Relaxed surfaces of Ga3Sn2Ni2Rh2 (P4/nmm)

Miller indices refer to the conventional cell with roughly a = 4.3 Å, c = 15.0 Å. A slab's termination, or an adsorbate's site, needn't be the most stable one. Unless it was free, the lattice is the bulk crystal's, which may come from another functional.

A (001) slab (6 Ga, 4 Ni, 4 Rh and 4 Sn atoms), relaxed in r2SCAN:
18
Lattice="4.3693 0 0 0 4.3693 0 0 0 25.9022" pbc="T T F"
Sn 3.277 1.092 6.969
Sn 1.092 3.277 6.969
Rh 1.092 1.092 8.848
Ni 3.277 3.277 8.833
Ga 3.277 1.092 10.114
Ga 1.092 3.277 10.114
Ni 1.092 1.092 11.576
Rh 3.277 3.277 11.591
Ga 3.277 1.092 12.951
Ga 1.092 3.277 12.951
Rh 1.092 1.092 14.311
Ni 3.277 3.277 14.327
Ga 3.277 1.092 15.789
Ga 1.092 3.277 15.789
Ni 1.092 1.092 17.069
Rh 3.277 3.277 17.054
Sn 3.277 1.092 18.933
Sn 1.092 3.277 18.933
